Relaxed surfaces of KNaSmNbO5 (P4/nmm)

Miller indices refer to the conventional cell with roughly a = 5.7 Å, c = 8.2 Å. A slab's termination, or an adsorbate's site, needn't be the most stable one. Unless it was free, the lattice is the bulk crystal's, which may come from another functional.

A (111) slab (4 K, 4 Na, 4 Nb, 20 O and 4 Sm atoms), relaxed in r2SCAN with the first 14 atoms held:
36
Lattice="8.0397 0 0 4.0199 9.1581 0 0 0 22.7838" pbc="T T F"
O 8.04 3.249 8.814
O 4.02 3.118 9.083
Na 8.04 8.296 9.209
Nb 4.02 8.424 9.272
O 5.88 8.957 9.532
O 10.199 8.957 9.532
K 6.03 5.629 10.143
K 10.05 5.629 10.143
O 2.159 2.301 10.754
O 5.88 2.301 10.754
Nb 4.02 2.835 11.015
Na 8.04 2.962 11.077
O 4.02 8.141 11.204
O 8.04 8.009 11.473
O 1.7 3.714 6.741
K 9.71 7.912 6.74
O 6.371 3.82 6.799
Na 4.075 4.632 7.274
Nb 8.087 4.348 7.372
O 4.116 0.818 7.608
O 8.002 0.631 7.876
O 8.226 6.08 8.031
Sm 2.187 1.766 8.291
Sm 5.941 1.89 8.376
O 3.914 6.75 8.508
O 4.126 4.509 11.778
Sm 6.118 0.21 11.91
Sm 1.833 0.334 11.996
O 7.853 5.178 12.256
O 4.058 1.469 12.41
O 7.943 1.282 12.678
Nb 7.992 6.911 12.915
Na 3.964 6.626 13.013
K 6.369 3.347 13.547
O 9.708 7.439 13.488
O 6.339 7.544 13.546

A (111) slab with OH added as an adsorbate (1 H, 4 K, 4 Na, 4 Nb, 21 O and 4 Sm atoms, net moment 1 μB), relaxed in r2SCAN with the first 11 atoms held:
38
Lattice="8.0397 0 0 4.0199 9.1581 0 0 0 22.7838" pbc="T T F"
O 1.7 3.714 6.739
K 9.71 7.912 6.738
O 6.371 3.82 6.797
Na 4.075 4.632 7.272
Nb 8.087 4.348 7.37
O 4.116 0.818 7.607
O 8.002 0.631 7.875
O 8.226 6.08 8.03
Sm 2.187 1.766 8.29
Sm 5.941 1.89 8.375
O 3.914 6.75 8.507
O 8.061 3.361 8.919
O 4.03 3.251 9.089
Na 7.94 8.162 9.065
Nb 4.01 8.399 9.231
O 10.177 8.928 9.524
O 5.858 8.95 9.579
K 6.002 5.622 10.08
K 10.034 5.592 10.143
O 2.171 2.301 10.641
O 5.873 2.306 10.692
Nb 4.01 2.82 11.037
Na 8.091 2.964 11.122
O 8.056 7.456 11.174
O 3.995 7.962 11.168
Sm 6.108 0.149 11.819
Sm 1.792 0.275 11.902
O 4.107 4.421 11.935
O 7.906 5.043 12.093
O 4.016 1.294 12.265
O 7.924 1.213 12.573
Nb 7.982 6.847 12.924
Na 3.991 6.589 12.987
O 6.358 7.641 13.372
O 9.63 7.579 13.404
K 6.358 3.257 13.649
O 7.925 5.279 14.386
H 8.808 4.93 14.547

A (111) slab with O added as an adsorbate (4 K, 4 Na, 4 Nb, 21 O and 4 Sm atoms, net moment 2 μB), relaxed in r2SCAN with the first 11 atoms held:
37
Lattice="8.0397 0 0 4.0199 9.1581 0 0 0 22.7838" pbc="T T F"
O 1.7 3.714 6.739
K 9.71 7.912 6.738
O 6.371 3.82 6.797
Na 4.075 4.632 7.272
Nb 8.087 4.348 7.37
O 4.116 0.818 7.607
O 8.002 0.631 7.875
O 8.226 6.08 8.03
Sm 2.187 1.766 8.29
Sm 5.941 1.89 8.375
O 3.914 6.75 8.507
O 8.061 3.371 8.927
Na 7.925 8.16 9.042
O 4.025 3.249 9.087
Nb 4.011 8.398 9.23
O 10.174 8.923 9.517
O 5.855 8.959 9.573
K 6.007 5.607 10.118
K 10.038 5.596 10.143
O 2.166 2.3 10.649
O 5.873 2.308 10.69
Nb 4.006 2.821 11.036
O 7.996 7.486 11.149
Na 8.087 2.987 11.156
O 4 7.958 11.165
Sm 6.112 0.151 11.801
Sm 1.792 0.276 11.897
O 4.09 4.429 11.912
O 4.025 1.298 12.273
O 7.828 5.016 12.273
O 7.918 1.205 12.568
Nb 7.977 6.878 12.887
Na 3.941 6.571 13.004
O 9.656 7.54 13.369
O 6.367 7.684 13.404
K 6.366 3.134 13.721
O 7.57 5.402 14.394

A (111) slab with O added as an adsorbate (4 K, 4 Na, 4 Nb, 21 O and 4 Sm atoms), relaxed in r2SCAN with the first 11 atoms held:
37
Lattice="8.0397 0 0 4.0199 9.1581 0 0 0 22.7838" pbc="T T F"
O 1.7 3.714 6.739
K 9.71 7.912 6.738
O 6.371 3.82 6.797
Na 4.075 4.632 7.272
Nb 8.087 4.348 7.37
O 4.116 0.818 7.607
O 8.002 0.631 7.875
O 8.226 6.08 8.03
Sm 2.187 1.766 8.29
Sm 5.941 1.89 8.375
O 3.914 6.75 8.507
O 8.061 3.375 8.929
O 4.019 3.245 9.082
Na 7.935 8.157 9.077
Nb 4.013 8.397 9.231
O 10.175 8.925 9.514
O 5.859 8.952 9.583
K 6.01 5.632 10.129
K 10.019 5.596 10.123
O 2.157 2.311 10.643
O 5.87 2.315 10.684
Nb 3.999 2.823 11.03
Na 8.073 2.972 11.15
O 8.057 7.361 11.155
O 3.991 7.955 11.17
Sm 6.102 0.156 11.794
Sm 1.775 0.293 11.907
O 4.086 4.43 11.913
O 4.012 1.298 12.257
O 7.822 4.932 12.333
O 7.899 1.206 12.572
Nb 7.993 6.878 12.938
Na 3.855 6.554 12.98
O 9.633 7.624 13.41
O 6.43 7.748 13.417
K 6.296 3.098 13.729
O 7.943 5.051 13.816

A (111) slab with O added as an adsorbate (4 K, 4 Na, 4 Nb, 21 O and 4 Sm atoms, net moment 2 μB), relaxed in r2SCAN with the first 11 atoms held:
37
Lattice="8.0397 0 0 4.0199 9.1581 0 0 0 22.7838" pbc="T T F"
O 1.7 3.714 6.739
K 9.71 7.912 6.738
O 6.371 3.82 6.797
Na 4.075 4.632 7.272
Nb 8.087 4.348 7.37
O 4.116 0.818 7.607
O 8.002 0.631 7.875
O 8.226 6.08 8.03
Sm 2.187 1.766 8.29
Sm 5.941 1.89 8.375
O 3.914 6.75 8.507
O 8.061 3.371 8.927
Na 7.929 8.164 9.046
O 4.024 3.246 9.087
Nb 4.013 8.398 9.23
O 10.177 8.924 9.516
O 5.857 8.957 9.578
K 6.006 5.607 10.11
K 10.039 5.587 10.131
O 2.163 2.308 10.647
O 5.872 2.304 10.688
Nb 4.007 2.821 11.038
O 8.039 7.478 11.149
Na 8.079 2.989 11.157
O 3.995 7.961 11.165
Sm 6.104 0.145 11.801
Sm 1.785 0.286 11.901
O 4.092 4.429 11.914
O 4.017 1.296 12.268
O 7.816 5.01 12.272
O 7.913 1.206 12.573
Nb 7.978 6.872 12.886
Na 3.949 6.566 12.995
O 9.644 7.551 13.382
O 6.369 7.677 13.386
K 6.377 3.123 13.733
O 7.686 5.341 14.392

A (111) slab with O2H added as an adsorbate (1 H, 4 K, 4 Na, 4 Nb, 22 O and 4 Sm atoms, net moment 1 μB), relaxed in r2SCAN with the first 11 atoms held:
39
Lattice="8.0397 0 0 4.0199 9.1581 0 0 0 22.7838" pbc="T T F"
O 1.7 3.714 6.739
K 9.71 7.912 6.738
O 6.371 3.82 6.797
Na 4.075 4.632 7.272
Nb 8.087 4.348 7.37
O 4.116 0.818 7.607
O 8.002 0.631 7.875
O 8.226 6.08 8.03
Sm 2.187 1.766 8.29
Sm 5.941 1.89 8.375
O 3.914 6.75 8.507
O 8.075 3.364 8.92
O 4.038 3.243 9.085
Na 7.943 8.169 9.101
Nb 4.013 8.401 9.23
O 5.857 8.971 9.536
O 10.174 8.918 9.565
K 10.087 5.482 10.098
K 6.038 5.581 10.092
O 2.2 2.286 10.651
O 5.906 2.315 10.673
Nb 4.048 2.826 11.046
Na 8.104 2.999 11.137
O 4.046 8.012 11.168
O 7.669 7.7 11.311
Sm 6.18 0.226 11.849
O 4.077 4.47 11.837
Sm 1.875 0.273 11.852
O 8.018 5.036 12.169
O 4.058 1.324 12.297
O 7.992 1.238 12.625
Nb 8.041 6.734 12.83
Na 3.906 6.503 12.892
O 9.75 7.372 13.153
O 6.257 7.587 13.497
K 7.18 3.262 14.118
H 6.118 7.276 14.417
O 7.711 5.809 14.841
O 6.56 5.904 15.484

A (111) slab with O2H added as an adsorbate (1 H, 4 K, 4 Na, 4 Nb, 22 O and 4 Sm atoms, net moment 1 μB), relaxed in r2SCAN with the first 11 atoms held:
39
Lattice="8.0397 0 0 4.0199 9.1581 0 0 0 22.7838" pbc="T T F"
O 1.7 3.714 6.739
K 9.71 7.912 6.738
O 6.371 3.82 6.797
Na 4.075 4.632 7.272
Nb 8.087 4.348 7.37
O 4.116 0.818 7.607
O 8.002 0.631 7.875
O 8.226 6.08 8.03
Sm 2.187 1.766 8.29
Sm 5.941 1.89 8.375
O 3.914 6.75 8.507
O 8.059 3.371 8.926
Na 7.928 8.172 9.034
O 4.031 3.246 9.093
Nb 4.011 8.4 9.228
O 10.178 8.932 9.512
O 5.856 8.954 9.576
K 5.998 5.566 10.087
K 10.039 5.589 10.15
O 2.169 2.293 10.649
O 5.869 2.293 10.699
Nb 4.004 2.815 11.05
Na 8.102 3.014 11.158
O 8.07 7.668 11.175
O 3.984 7.975 11.159
Sm 6.091 0.143 11.804
Sm 1.79 0.261 11.904
O 4.105 4.427 11.918
O 4.021 1.327 12.317
O 7.782 5.038 12.278
O 7.919 1.204 12.584
Nb 7.934 6.799 12.786
Na 3.981 6.561 12.948
O 9.688 7.422 13.316
O 6.288 7.539 13.312
K 6.455 3.257 13.635
O 8.284 6.292 15.051
O 8.698 5.008 15.298
H 9.144 5.091 16.155

A (111) slab with O2H added as an adsorbate (1 H, 4 K, 4 Na, 4 Nb, 22 O and 4 Sm atoms, net moment 1 μB), relaxed in r2SCAN with the first 11 atoms held:
39
Lattice="8.0397 0 0 4.0199 9.1581 0 0 0 22.7838" pbc="T T F"
O 1.7 3.714 6.739
K 9.71 7.912 6.738
O 6.371 3.82 6.797
Na 4.075 4.632 7.272
Nb 8.087 4.348 7.37
O 4.116 0.818 7.607
O 8.002 0.631 7.875
O 8.226 6.08 8.03
Sm 2.187 1.766 8.29
Sm 5.941 1.89 8.375
O 3.914 6.75 8.507
O 8.061 3.366 8.922
Na 7.927 8.171 9.034
O 4.034 3.247 9.095
Nb 4.01 8.4 9.229
O 10.178 8.933 9.515
O 5.855 8.953 9.574
K 5.983 5.555 10.068
K 10.039 5.583 10.152
O 2.174 2.289 10.648
O 5.87 2.291 10.699
Nb 4.007 2.816 11.055
Na 8.104 3.004 11.144
O 8.058 7.727 11.192
O 3.986 7.975 11.159
Sm 6.092 0.146 11.806
Sm 1.798 0.258 11.901
O 4.101 4.432 11.913
O 7.774 5.053 12.197
O 4.022 1.34 12.332
O 7.926 1.205 12.585
Nb 7.927 6.792 12.771
Na 3.984 6.559 12.946
O 9.687 7.397 13.301
O 6.283 7.52 13.316
K 6.466 3.268 13.607
O 8.3 6.13 14.99
O 8.566 4.794 15.157
H 9.045 4.775 16

A (111) slab (4 K, 4 Na, 4 Nb, 20 O and 4 Sm atoms), relaxed in r2SCAN with the first 11 atoms held:
36
Lattice="8.0397 0 0 4.0199 9.1581 0 0 0 22.7838" pbc="T T F"
O 1.7 3.714 6.739
K 9.71 7.912 6.738
O 6.371 3.82 6.797
Na 4.075 4.632 7.272
Nb 8.087 4.348 7.37
O 4.116 0.818 7.607
O 8.002 0.631 7.875
O 8.226 6.08 8.03
Sm 2.187 1.766 8.29
Sm 5.941 1.89 8.375
O 3.914 6.75 8.507
O 8.063 3.376 8.93
Na 7.908 8.168 8.993
O 4.025 3.245 9.092
Nb 4.01 8.4 9.229
O 10.177 8.927 9.519
O 5.85 8.96 9.571
K 5.997 5.571 10.095
K 10.054 5.574 10.126
O 2.169 2.288 10.652
O 5.875 2.303 10.695
Nb 4.007 2.805 11.046
O 7.985 7.595 11.09
Na 8.111 3.028 11.184
O 3.998 7.958 11.163
Sm 6.111 0.136 11.811
Sm 1.792 0.255 11.905
O 4.11 4.408 11.932
O 4.026 1.298 12.294
O 7.82 5.017 12.413
O 7.919 1.201 12.584
Nb 7.957 6.832 12.741
Na 3.935 6.559 12.974
O 9.644 7.449 13.313
O 6.349 7.57 13.376
K 6.341 3.226 13.593
